Relaxed surfaces of RbSbS2 (C2/c)

Miller indices refer to the conventional cell with roughly a = 9.2 Å, b = 9.3 Å, c = 6.9 Å, beta = 121.3°. A slab's termination, or an adsorbate's site, needn't be the most stable one. Unless it was free, the lattice is the bulk crystal's, which may come from another functional.

A (001) slab (6 Rb, 12 S and 6 Sb atoms), relaxed in r2SCAN+rVV10:
24
Lattice="6.5512 0 0 -0.2653 6.5458 0 0 0 31.0455" pbc="T T F"
Rb 5.682 4.681 7.888
S 2.393 4.074 8.002
Sb 2.199 1.772 8.395
S 6.302 1.422 8.455
S 2.189 1.668 10.951
Sb 6.274 1.378 11.096
Rb 2.488 4.957 11.166
S 5.759 5.526 11.22
S 0.243 1.233 13.879
Rb 3.527 1.805 14.022
Sb 6.213 5.381 14.01
S 3.802 5.106 14.323
S -0.209 5.458 16.723
Rb 0.331 2.213 17.023
Sb 3.932 5.183 17.035
S 3.615 2.785 17.166
S 4.385 5.038 19.825
Sb 4.136 2.639 19.95
Rb 1.105 5.607 19.879
S 1.669 2.35 20.095
S 4.107 2.595 22.591
Sb 1.659 2.246 22.651
S 1.2 6.49 23.044
Rb 4.462 5.883 23.157

A (110) slab (6 Rb, 12 S and 6 Sb atoms), relaxed in r2SCAN+rVV10:
24
Lattice="6.5512 0 0 -2.4275 6.4143 0 0 0 32.1972" pbc="T T F"
Rb 2.005 2.428 8.03
S 5.272 2.455 8.459
S 3.093 5.322 9.202
Sb -1.085 4.923 9.545
Sb 5.464 1.272 10.587
S 1.308 1.006 10.869
S -0.929 3.818 11.7
Rb 2.354 3.921 12.186
Rb -0.844 6.312 13.98
S 2.434 6.356 14.492
S 2.687 2.786 15.295
Sb 5.085 2.464 15.566
Sb 2.632 5.206 16.631
S -1.521 4.883 16.902
S 5.283 1.313 17.705
Rb 2.009 1.357 18.217
Rb -1.189 3.748 20.012
S 2.094 3.852 20.497
S 2.285 0.249 21.328
Sb 2.253 6.398 21.61
Sb 2.251 2.746 22.652
S 4.624 2.347 22.995
S 2.445 5.214 23.738
Rb -0.839 5.241 24.167

A (010) slab (6 Rb, 12 S and 6 Sb atoms), relaxed in r2SCAN+rVV10:
24
Lattice="6.8583 0 0 -2.2207 7.8008 0 0 0 28.1011" pbc="T T F"
Rb 5.144 0 7.945
Sb 0.604 3.9 8.436
S 2.885 2.367 8.613
S 5.182 5.434 8.613
S -0.541 2.35 9.924
S 1.749 5.451 9.924
Sb 4.033 3.9 10.099
Rb 1.715 0 10.708
Rb 0.604 3.9 12.643
Sb 5.144 0 13.197
S 2.868 1.539 13.412
S -1.66 6.262 13.412
S 6.297 1.539 14.689
S 1.77 6.262 14.689
Sb 1.715 0 14.905
Rb 4.033 3.9 15.458
Rb 5.144 0 17.393
Sb 0.604 3.9 18.002
S 2.888 2.35 18.177
S 5.179 5.451 18.177
S -0.544 2.367 19.488
S 1.753 5.434 19.488
Sb 4.033 3.9 19.666
Rb 1.715 0 20.157

A (22-1) slab (8 Rb, 16 S and 8 Sb atoms), relaxed in r2SCAN+rVV10:
32
Lattice="6.5512 0 0 1.4309 11.8842 0 0 0 29.1572" pbc="T T F"
S 6.972 9.906 8.147
Rb 5.924 6.852 8.247
Sb 2.671 9.422 8.51
S 2.638 6.869 8.818
S 2.991 9.708 10.943
Rb 1.626 1.174 11.25
S 2.917 4.25 11.17
Sb 2.902 6.941 11.271
Rb 6.27 10.015 11.32
S 5.312 6.813 11.505
Sb 5.288 4.033 11.661
S 4.905 1.367 12.044
S 5.496 4.185 14.079
Rb 2.236 4.428 14.424
Sb 5.301 1.437 14.454
S 1.182 1.293 14.572
S 6.8 10.591 14.585
Rb 5.746 7.456 14.733
Sb 2.681 10.447 14.703
S 2.486 7.699 15.078
S 3.077 10.517 17.113
Sb 2.694 7.851 17.496
S 2.67 5.071 17.653
Rb 1.712 1.869 17.838
Sb 5.081 4.943 17.886
Rb 6.356 10.71 17.907
S 5.065 7.634 17.988
S 4.991 2.176 18.214
S 5.344 5.015 20.339
Sb 5.311 2.463 20.647
Rb 2.058 5.032 20.911
S 1.01 1.978 21.01

A (11-1) slab (6 Rb, 12 S and 6 Sb atoms), relaxed in r2SCAN+rVV10:
24
Lattice="6.5512 0 0 -2.6928 7.1342 0 0 0 31.1856" pbc="T T F"
S 2.79 2.445 8.023
Sb 5.017 2.168 8.595
Rb -1.053 6.792 9.359
S 4.918 0.071 10.087
S -1.205 3.543 10.641
Rb 2.082 3.959 10.775
Sb 5.305 1.284 12.199
S 1.17 1.194 12.359
S 2.649 5.943 13.405
Sb -1.491 5.923 13.752
Rb 1.564 3.226 14.976
S 4.835 3.683 15.325
S 1.451 0.003 15.861
Rb 4.722 0.46 16.21
Sb -1.467 4.898 17.434
S 0.944 4.878 17.78
S 5.115 2.493 18.827
Sb 0.98 2.403 18.987
Rb 1.511 6.861 20.41
S 0.94 0.143 20.544
S 1.368 3.616 21.099
Rb 4.646 4.029 21.826
Sb 1.269 1.518 22.59
S 3.496 1.242 23.162

A (021) slab (6 Rb, 12 S and 6 Sb atoms), relaxed in r2SCAN+rVV10:
24
Lattice="7.6255 0 0 -1.2293 8.9916 0 0 0 26.6584" pbc="T T F"
Rb 6.411 7.945 8.128
Sb 2.024 3.834 8.248
S 0.922 1.911 9.061
S 0.842 5.711 9.274
S 3.9 4.135 9.916
S 3.718 7.911 10.089
Sb 2.804 5.963 11.167
Rb 6.878 3.613 11.289
Rb 3.066 1.263 11.501
Sb 5.891 8.026 11.779
S 5.022 5.995 12.798
S 6.09 0.841 13.024
S 0.306 8.151 13.634
S 1.374 2.997 13.86
Sb 0.506 0.966 14.879
Rb 3.33 7.728 15.158
Rb -0.482 5.378 15.369
Sb 3.592 3.029 15.491
S 2.679 1.08 16.569
S 2.496 4.856 16.742
S 5.554 3.281 17.384
S 5.474 7.081 17.598
Sb 4.372 5.157 18.411
Rb -0.015 1.047 18.531

A (111) slab (8 Rb, 16 S and 8 Sb atoms), relaxed in r2SCAN+rVV10:
32
Lattice="6.5512 0 0 -2.1622 10.8206 0 0 0 29.0513" pbc="T T F"
S -0.494 5.155 7.901
Sb 1.847 4.699 8.39
Rb 2.14 8.745 8.685
S 1.92 2.479 9.183
S -1.12 8.492 9.169
Rb 5.219 2.356 9.489
Sb -0.893 6.343 10.255
S 1.571 6.064 10.54
S 3.223 10.411 11.394
Sb -0.927 9.972 11.454
Rb 1.908 3.255 12.395
S -0.7 7.824 12.592
S 5.185 3.041 12.811
Rb 2.6 7.695 13.218
Sb 5.332 0.862 13.897
S 1.16 0.393 13.959
S 2.964 4.938 15.092
Sb 5.343 4.469 15.154
Rb -0.639 8.457 15.834
S 5.49 2.291 16.241
S 2.662 8.328 16.459
Rb 2.215 2.076 16.656
Sb 2.888 6.181 17.597
S 5.289 5.741 17.658
S 0.39 10.088 18.512
Sb 2.855 9.809 18.796
Rb 5.456 2.975 19.562
S 2.203 2.853 19.868
S 3.081 7.66 19.883
Rb -0.178 7.407 20.366
Sb 2.276 0.633 20.661
S 4.618 0.177 21.15

A (22-3) slab (12 Rb, 24 S and 12 Sb atoms), relaxed in r2SCAN+rVV10:
48
Lattice="6.5512 0 0 0.9003 18.752 0 0 0 30.7598" pbc="T T F"
S 6.091 12.987 8.12
Sb 1.765 12.937 8.75
S 2.532 6.002 10.002
Rb 5.007 10.673 10.133
Rb 5.27 15.462 10.052
S 1.998 14.748 10.454
Sb 4.741 5.957 10.696
S 1.726 11.26 10.7
Rb 1.359 3.747 12.104
S 6.161 17.883 12.118
Rb 1.705 8.272 12.152
S 4.978 7.866 12.277
Sb 2.115 13.014 12.396
S 4.549 13.021 12.506
S 4.626 4.37 12.708
Sb 1.887 17.785 12.672
S 1.245 0.94 14.222
Rb 4.528 1.46 14.244
S 2.336 10.809 14.189
Sb 5.027 6.141 14.396
Sb 4.721 10.98 14.364
Rb 5.216 15.699 14.384
S 0.897 6.093 14.496
S 1.935 16.17 14.659
S 4.986 12.762 16.1
S 5.124 4.087 16.264
Sb 0.994 4.039 16.364
Rb 1.704 13.233 16.376
Sb 2.2 17.952 16.396
Rb 1.493 8.72 16.516
S 4.775 9.24 16.538
S 4.585 18.123 16.571
S 1.394 5.81 18.052
Sb 5.034 11.148 18.088
S 2.371 15.912 18.253
Sb 4.806 15.918 18.364
S 1.043 2.315 18.482
Rb 4.316 1.908 18.608
S 0.759 11.049 18.642
Rb 4.662 6.433 18.656
Sb 1.28 4.223 20.064
S 5.194 17.672 20.06
S 4.923 14.184 20.306
Rb 1.914 18.259 20.626
Rb 1.651 13.47 20.708
S 3.489 4.179 20.758
Sb 5.156 15.995 22.01
S 0.83 15.946 22.639

A (11-2) slab (8 Rb, 16 S and 8 Sb atoms), relaxed in r2SCAN+rVV10:
32
Lattice="6.5512 0 0 3.5931 12.0974 0 0 0 27.731" pbc="T T F"
Rb 7.659 9.508 7.726
S 4.402 10.106 7.999
S 5.18 5.034 8.283
Sb 7.367 5.014 9.032
Sb 4.674 11.809 9.577
S 7.123 12.088 9.682
Rb 4.383 7.58 10.136
S 7.653 7.172 10.235
Rb 3.94 3.149 10.715
S 7.172 3.832 11.315
S 4.822 10.514 11.775
Sb 7.293 10.753 11.974
Sb 7.523 5.88 12.648
S 3.389 5.849 12.857
S 3.938 0.686 13.261
Rb 0.666 1.284 13.39
Rb 3.658 8.817 14.341
S 6.938 9.415 14.47
S 7.486 4.252 14.874
Sb 3.352 4.221 15.083
Sb 7.176 11.446 15.757
S 9.647 11.685 15.956
S 3.703 6.269 16.416
Rb 6.936 6.952 17.016
S 3.222 2.929 17.496
Rb 6.493 2.522 17.595
S 7.346 10.11 18.049
Sb 3.243 10.39 18.154
Sb 3.508 5.087 18.699
S 5.695 5.067 19.448
S 10.067 12.093 19.732
Rb 3.217 0.594 20.005
